Relaxed structures: BaSr2GaO4F

In BaSr2GaO4F, one Ga atom in 4 was replaced by Ge, Cd or Pb. All runs used one cell of 36 atoms, in which the atoms and the lattice relaxed.

Ge substituting for Ga in BaSr2GaO4F (I4/mcm), 1 in 4, spin-polarized, relaxed in r2SCAN:
{"group": "P-42m", "cell": {"a": 6.919, "c": 11.496}, "sites": [["Ba", "2e", 0, 0.5, 0], ["Ba", "2f", 0, 0.5, 0.5], ["F", "4m", 0, 0.5, 0.2486], ["Ga", "1a", 0, 0, 0], ["Ga", "1b", 0.5, 0.5, 0.5], ["Ga", "1d", 0.5, 0.5, 0], ["Ge", "1c", 0, 0, 0.5], ["O", "4n", 0.1432, 0.1432, 0.1068], ["O", "4n", 0.1446, 0.1446, 0.3864], ["O", "4n", 0.3568, 0.3568, 0.6074], ["O", "4n", 0.357, 0.357, 0.8931], ["Sr", "4n", 0.1683, 0.1683, 0.7518], ["Sr", "4n", 0.3336, 0.3336, 0.2478]]}

Ge substituting for Ga in BaSr2GaO4F (I4/mcm), 1 in 4, spin-polarized, relaxed in PBEsol:
{"group": "P-42m", "cell": {"a": 6.862, "c": 11.452}, "sites": [["Ba", "2e", 0, 0.5, 0], ["Ba", "2f", 0, 0.5, 0.5], ["F", "4m", 0, 0.5, 0.2487], ["Ga", "1a", 0, 0, 0], ["Ga", "1b", 0.5, 0.5, 0.5], ["Ga", "1d", 0.5, 0.5, 0], ["Ge", "1c", 0, 0, 0.5], ["O", "4n", 0.1446, 0.1446, 0.1076], ["O", "4n", 0.1457, 0.1457, 0.3867], ["O", "4n", 0.3554, 0.3554, 0.6081], ["O", "4n", 0.3556, 0.3556, 0.8925], ["Sr", "4n", 0.1682, 0.1682, 0.7518], ["Sr", "4n", 0.3338, 0.3338, 0.2477]]}

Cd substituting for Ga in BaSr2GaO4F (I4/mcm), 1 in 4, spin-polarized, relaxed in r2SCAN:
{"group": "P-42m", "cell": {"a": 6.904, "c": 11.667}, "sites": [["Ba", "2e", 0, 0.5, 0], ["Ba", "2f", 0, 0.5, 0.5], ["Cd", "1c", 0, 0, 0.5], ["F", "4m", 0, 0.5, 0.2453], ["Ga", "1a", 0, 0, 0], ["Ga", "1b", 0.5, 0.5, 0.5], ["Ga", "1d", 0.5, 0.5, 0], ["O", "4n", 0.1441, 0.1441, 0.1044], ["O", "4n", 0.1497, 0.1497, 0.3725], ["O", "4n", 0.3546, 0.3546, 0.6052], ["O", "4n", 0.3573, 0.3573, 0.894], ["Sr", "4n", 0.1675, 0.1675, 0.7537], ["Sr", "4n", 0.3346, 0.3346, 0.2439]]}

Cd substituting for Ga in BaSr2GaO4F (I4/mcm), 1 in 4, spin-polarized, relaxed in PBEsol:
{"group": "P-42m", "cell": {"a": 6.845, "c": 11.61}, "sites": [["Ba", "2e", 0, 0.5, 0], ["Ba", "2f", 0, 0.5, 0.5], ["Cd", "1c", 0, 0, 0.5], ["F", "4m", 0, 0.5, 0.245], ["Ga", "1a", 0, 0, 0], ["Ga", "1b", 0.5, 0.5, 0.5], ["Ga", "1d", 0.5, 0.5, 0], ["O", "4n", 0.1454, 0.1454, 0.1051], ["O", "4n", 0.1511, 0.1511, 0.3727], ["O", "4n", 0.3533, 0.3533, 0.606], ["O", "4n", 0.3557, 0.3557, 0.8935], ["Sr", "4n", 0.1672, 0.1672, 0.7528], ["Sr", "4n", 0.3348, 0.3348, 0.2442]]}

Pb substituting for Ga in BaSr2GaO4F (I4/mcm), 1 in 4, spin-polarized, relaxed in r2SCAN:
{"group": "P-42m", "cell": {"a": 6.936, "c": 11.713}, "sites": [["Ba", "2e", 0, 0.5, 0], ["Ba", "2f", 0, 0.5, 0.5], ["F", "4m", 0, 0.5, 0.2426], ["Ga", "1a", 0, 0, 0], ["Ga", "1b", 0.5, 0.5, 0.5], ["Ga", "1d", 0.5, 0.5, 0], ["O", "4n", 0.1432, 0.1432, 0.1045], ["O", "4n", 0.1568, 0.1568, 0.3717], ["O", "4n", 0.3547, 0.3547, 0.6054], ["O", "4n", 0.3572, 0.3572, 0.895], ["Pb", "1c", 0, 0, 0.5], ["Sr", "4n", 0.1689, 0.1689, 0.7567], ["Sr", "4n", 0.3359, 0.3359, 0.242]]}

Pb substituting for Ga in BaSr2GaO4F (I4/mcm), 1 in 4, spin-polarized, relaxed in PBEsol:
{"group": "P-42m", "cell": {"a": 6.876, "c": 11.667}, "sites": [["Ba", "2e", 0, 0.5, 0], ["Ba", "2f", 0, 0.5, 0.5], ["F", "4m", 0, 0.5, 0.242], ["Ga", "1a", 0, 0, 0], ["Ga", "1b", 0.5, 0.5, 0.5], ["Ga", "1d", 0.5, 0.5, 0], ["O", "4n", 0.1445, 0.1445, 0.1052], ["O", "4n", 0.1582, 0.1582, 0.3716], ["O", "4n", 0.3531, 0.3531, 0.6061], ["O", "4n", 0.3557, 0.3557, 0.8945], ["Pb", "1c", 0, 0, 0.5], ["Sr", "4n", 0.1688, 0.1688, 0.7564], ["Sr", "4n", 0.3361, 0.3361, 0.2417]]}
